Relaxed surfaces of CaGdO2 (R-3m)

Miller indices refer to the conventional cell with roughly a = 3.4 Å, c = 17.1 Å. A slab's termination, or an adsorbate's site, needn't be the most stable one. Unless it was free, the lattice is the bulk crystal's, which may come from another functional.

A (10-14) slab (8 Ca, 8 Gd and 16 O atoms), relaxed in RPBE:
32
Lattice="6.9206 0 0 0 6.998 0 0 0 22.7951" pbc="T T F"
Ca 1.738 1.678 7.668
Ca 5.198 1.678 7.668
Gd 1.741 5.176 7.743
Gd 5.201 5.176 7.743
O 0.012 3.495 7.774
O 3.472 3.495 7.774
O 0.006 6.883 7.776
O 3.467 6.883 7.776
O 1.741 1.693 10.049
O 5.202 1.693 10.049
O 1.735 5.124 10.089
O 5.195 5.124 10.089
Ca 0.004 3.365 10.175
Ca 3.464 3.365 10.175
Gd 0.01 6.95 10.218
Gd 3.47 6.95 10.218
Gd 1.72 1.56 12.577
Gd 5.18 1.56 12.577
Ca 1.726 5.145 12.62
Ca 5.186 5.145 12.62
O 3.456 3.386 12.706
O 6.916 3.386 12.706
O 3.449 6.816 12.746
O 6.909 6.816 12.746
O 1.724 1.627 15.019
O 5.184 1.627 15.019
O 1.718 5.015 15.021
O 5.179 5.015 15.021
Gd 3.449 3.334 15.052
Gd 6.91 3.334 15.052
Ca 3.452 6.832 15.127
Ca 6.913 6.832 15.127

A (10-14) slab with O added as an adsorbate (8 Ca, 8 Gd and 17 O atoms), relaxed in RPBE with the first 16 atoms held:
33
Lattice="6.9206 0 0 0 6.998 0 0 0 22.7951" pbc="T T F"
Ca 1.738 1.678 6.418
Ca 5.198 1.678 6.418
O 0.012 3.495 6.524
O 3.472 3.495 6.524
Gd 1.741 5.176 6.493
Gd 5.201 5.176 6.493
O 0.006 6.883 6.526
O 3.467 6.883 6.526
O 1.741 1.693 8.799
O 5.202 1.693 8.799
O 1.735 5.124 8.839
O 5.195 5.124 8.839
Ca 0.004 3.365 8.925
Ca 3.464 3.365 8.925
Gd 0.01 6.95 8.968
Gd 3.47 6.95 8.968
O 0.002 3.328 11.259
O 3.461 3.331 11.276
O 3.455 6.944 11.399
O 6.915 6.941 11.413
Ca 1.727 5.103 11.547
Ca 5.187 5.106 11.547
Gd 1.728 1.691 11.551
Gd 5.189 1.691 11.551
O 1.713 1.484 13.769
O 5.176 1.483 13.766
O 1.71 5.311 13.821
O 5.174 5.313 13.819
Ca 3.444 6.849 14.088
Ca 6.905 6.848 14.06
Gd 1.654 3.412 14.977
Gd 5.201 3.412 14.969
O 6.884 3.406 16.177

A (10-14) slab with O added as an adsorbate (8 Ca, 8 Gd and 17 O atoms, net moment 0.1 μB), relaxed in RPBE with the first 16 atoms held:
33
Lattice="6.9206 0 0 0 6.998 0 0 0 22.7951" pbc="T T F"
Ca 1.738 1.678 6.418
Ca 5.198 1.678 6.418
O 0.012 3.495 6.524
O 3.472 3.495 6.524
Gd 1.741 5.176 6.493
Gd 5.201 5.176 6.493
O 0.006 6.883 6.526
O 3.467 6.883 6.526
O 1.741 1.693 8.799
O 5.202 1.693 8.799
O 1.735 5.124 8.839
O 5.195 5.124 8.839
Ca 0.004 3.365 8.925
Ca 3.464 3.365 8.925
Gd 0.01 6.95 8.968
Gd 3.47 6.95 8.968
O 6.914 3.317 11.286
O 3.486 6.958 11.302
O 6.902 6.955 11.297
O 3.496 3.349 11.414
Ca 1.719 5.129 11.506
Gd 1.728 1.684 11.575
Gd 5.219 1.648 11.726
Ca 5.203 5.156 11.665
O 1.958 1.766 13.733
O 1.899 5.031 13.724
O 5.019 1.727 13.927
O 4.979 5.178 13.981
Gd 3.504 3.436 14.272
Ca 3.082 6.889 14.562
Gd 0.12 5.189 15.039
Ca 0.131 1.683 15.192
O 1.076 6.85 15.817

A (10-14) slab (8 Ca, 8 Gd and 16 O atoms), relaxed in RPBE with the first 16 atoms held:
32
Lattice="6.9206 0 0 0 6.998 0 0 0 22.7951" pbc="T T F"
Ca 1.738 1.678 6.418
Ca 5.198 1.678 6.418
O 0.012 3.495 6.524
O 3.472 3.495 6.524
Gd 1.741 5.176 6.493
Gd 5.201 5.176 6.493
O 0.006 6.883 6.526
O 3.467 6.883 6.526
O 1.741 1.693 8.799
O 5.202 1.693 8.799
O 1.735 5.124 8.839
O 5.195 5.124 8.839
Ca 0.004 3.365 8.925
Ca 3.464 3.365 8.925
Gd 0.01 6.95 8.968
Gd 3.47 6.95 8.968
O 0.012 3.302 11.308
O 3.451 3.354 11.347
O 0.014 6.902 11.279
O 3.44 6.991 11.271
Gd 5.206 1.56 11.613
Ca 5.213 4.997 11.599
Ca 1.728 5.282 11.601
Gd 1.744 1.78 11.761
O 5.562 1.151 13.771
O 5.319 4.484 13.915
O 1.883 5.861 13.914
O 1.828 2.382 13.98
Gd 3.143 4.231 14.637
Ca 6.54 6.276 14.72
Gd 6.552 2.748 14.821
Ca 2.82 0.671 15.267

A (10-14) slab with Cl added as an adsorbate (8 Ca, 1 Cl, 8 Gd and 16 O atoms), relaxed in RPBE with the first 16 atoms held:
33
Lattice="6.9206 0 0 0 6.998 0 0 0 22.7951" pbc="T T F"
Ca 1.738 1.678 6.418
Ca 5.198 1.678 6.418
O 0.012 3.495 6.524
O 3.472 3.495 6.524
Gd 1.741 5.176 6.493
Gd 5.201 5.176 6.493
O 0.006 6.883 6.526
O 3.467 6.883 6.526
O 1.741 1.693 8.799
O 5.202 1.693 8.799
O 1.735 5.124 8.839
O 5.195 5.124 8.839
Ca 0.004 3.365 8.925
Ca 3.464 3.365 8.925
Gd 0.01 6.95 8.968
Gd 3.47 6.95 8.968
Gd 1.718 1.587 11.349
Gd 5.178 1.58 11.321
Ca 1.724 5.12 11.399
Ca 5.185 5.133 11.36
O 3.456 3.378 11.496
O 6.914 3.378 11.494
O 0.005 6.827 11.48
O 3.424 6.827 11.48
O 5.176 1.541 13.65
O 5.175 5.114 13.666
O 1.72 1.66 13.815
O 1.716 5.002 13.84
Ca 3.467 6.834 13.82
Ca 6.888 6.833 13.82
Gd 3.497 3.35 13.932
Gd 6.864 3.348 13.93
Cl 5.186 3.303 16.287

A (10-14) slab with Cl added as an adsorbate (8 Ca, 1 Cl, 8 Gd and 16 O atoms, net moment 0.1 μB), relaxed in RPBE with the first 16 atoms held:
33
Lattice="6.9206 0 0 0 6.998 0 0 0 22.7951" pbc="T T F"
Ca 1.738 1.678 6.418
Ca 5.198 1.678 6.418
O 0.012 3.495 6.524
O 3.472 3.495 6.524
Gd 1.741 5.176 6.493
Gd 5.201 5.176 6.493
O 0.006 6.883 6.526
O 3.467 6.883 6.526
O 1.741 1.693 8.799
O 5.202 1.693 8.799
O 1.735 5.124 8.839
O 5.195 5.124 8.839
Ca 0.004 3.365 8.925
Ca 3.464 3.365 8.925
Gd 0.01 6.95 8.968
Gd 3.47 6.95 8.968
Gd 1.736 1.565 11.315
Gd 5.161 1.566 11.312
Ca 1.748 5.149 11.396
Ca 5.16 5.149 11.395
O 3.454 3.384 11.479
O 6.915 3.4 11.472
O 3.445 6.835 11.532
O 6.906 6.811 11.493
O 1.63 1.636 13.659
O 5.268 1.638 13.659
Gd 6.907 3.339 13.772
O 1.726 5.024 13.84
O 5.167 5.024 13.84
Ca 6.909 6.846 13.827
Gd 3.447 3.332 13.946
Ca 3.45 6.925 14.004
Cl 3.448 1.814 16.292

A (10-14) slab with Cl added as an adsorbate (8 Ca, 1 Cl, 8 Gd and 16 O atoms), relaxed in RPBE with the first 16 atoms held:
33
Lattice="6.9206 0 0 0 6.998 0 0 0 22.7951" pbc="T T F"
Ca 1.738 1.678 6.418
Ca 5.198 1.678 6.418
O 0.012 3.495 6.524
O 3.472 3.495 6.524
Gd 1.741 5.176 6.493
Gd 5.201 5.176 6.493
O 0.006 6.883 6.526
O 3.467 6.883 6.526
O 1.741 1.693 8.799
O 5.202 1.693 8.799
O 1.735 5.124 8.839
O 5.195 5.124 8.839
Ca 0.004 3.365 8.925
Ca 3.464 3.365 8.925
Gd 0.01 6.95 8.968
Gd 3.47 6.95 8.968
Gd 1.716 1.546 11.304
Gd 5.178 1.539 11.338
O 3.468 3.388 11.446
O 6.898 3.387 11.445
Ca 1.724 5.166 11.351
Ca 5.184 5.176 11.386
O 3.441 6.829 11.525
O 6.909 6.829 11.529
O 1.72 1.744 13.653
Gd 6.909 3.348 13.75
O 1.713 4.917 13.667
O 5.177 1.63 13.817
Gd 3.445 3.349 13.751
O 5.175 5.025 13.828
Ca 0.038 6.839 14.023
Ca 3.396 6.841 14.024
Cl 1.718 6.856 16.272
